Relaxed point defects in Ca2Ir2O7 (Fd-3m)

Each is one defect in a periodic cell, named by the atoms that it adds and removes. Nearby atoms may have rearranged, and its site needn't be the most stable one. Unless it was free, the lattice is the bulk crystal's, which may come from another functional.

One O vacancy (Ca16Ir16O55, net moment 2.8 μB), relaxed in r2SCAN:
87
Lattice="-10.1891 -0.0005 -0.0005 0.0005 10.1891 -0.0005 -0.0005 0.0005 -10.1891" pbc="T T T"
Ir -5.105 0.006 -10.184
Ir -2.538 2.542 -10.184
Ir -10.184 5.085 -10.184
Ir -7.648 7.652 -10.184
O -1.256 3.804 -9.425
O -6.386 8.933 -9.426
O -5.944 1.274 -8.916
O -1.699 1.274 -8.916
O -3.821 3.275 -8.916
O -8.916 4.246 -8.916
O -6.915 6.369 -8.916
O -3.821 6.368 -8.916
O -0.727 6.369 -8.916
O -8.916 8.491 -8.916
O -3.821 9.463 -8.916
O -6.386 3.803 -8.407
O -1.256 8.933 -8.407
Ir -2.538 0.006 -7.648
Ir -5.105 2.542 -7.648
Ir -7.648 5.085 -7.648
Ca -2.569 5.116 -7.633
Ca -5.073 7.621 -7.633
Ir -10.183 7.652 -7.649
Ca -0.11 2.658 -7.532
Ca -7.532 10.079 -7.532
O -3.821 1.274 -6.915
O -8.916 6.368 -6.915
O -1.256 0.764 -6.386
O -6.386 1.783 -6.386
O -8.406 3.803 -6.387
O -4.358 3.819 -6.37
O -6.37 5.831 -6.371
O -1.272 6.905 -6.37
O -9.425 8.933 -6.387
O -3.284 8.917 -6.371
O -1.301 3.849 -6.341
O -6.341 8.888 -6.342
O -8.916 1.274 -5.944
O -3.821 6.368 -5.835
Ir -10.184 0.006 -5.105
Ir -7.648 2.541 -5.105
Ca -2.569 2.557 -5.074
Ir -5.101 5.088 -5.102
Ca -0.009 5.116 -5.074
Ca -7.632 7.62 -5.074
Ir -2.541 7.648 -5.102
Ca -5.073 10.18 -5.074
O -6.37 3.819 -4.359
O -1.272 8.917 -4.359
O -6.915 1.274 -3.821
O -3.821 1.274 -3.821
O -0.727 1.274 -3.821
O -8.916 3.274 -3.822
O -3.821 4.355 -3.821
O -8.915 6.368 -3.822
O -5.835 6.368 -3.822
O -1.807 6.368 -3.821
O -3.821 8.382 -3.822
O -8.915 9.462 -3.822
O -1.272 3.819 -3.284
O -6.37 8.917 -3.285
Ca -5.073 2.556 -2.569
Ca -7.632 5.116 -2.569
Ca -0.009 7.621 -2.569
Ca -2.568 10.18 -2.569
Ir -7.648 0.006 -2.538
Ir -10.183 2.541 -2.538
Ir -2.541 5.088 -2.541
Ir -5.101 7.648 -2.542
O -3.821 6.368 -1.808
O -8.916 1.273 -1.699
O -6.386 0.764 -1.257
O -1.256 1.783 -1.256
O -9.425 3.803 -1.257
O -6.341 3.848 -1.301
O -3.284 3.819 -1.272
O -1.272 5.831 -1.272
O -6.37 6.905 -1.273
O -8.405 8.933 -1.257
O -4.357 8.917 -1.273
O -1.301 8.888 -1.301
O -3.821 1.274 -0.727
O -8.915 6.368 -0.728
Ca -7.532 2.657 -0.111
Ca -0.11 10.079 -0.111
Ca -5.073 5.116 -0.01
Ca -2.568 7.62 -0.01
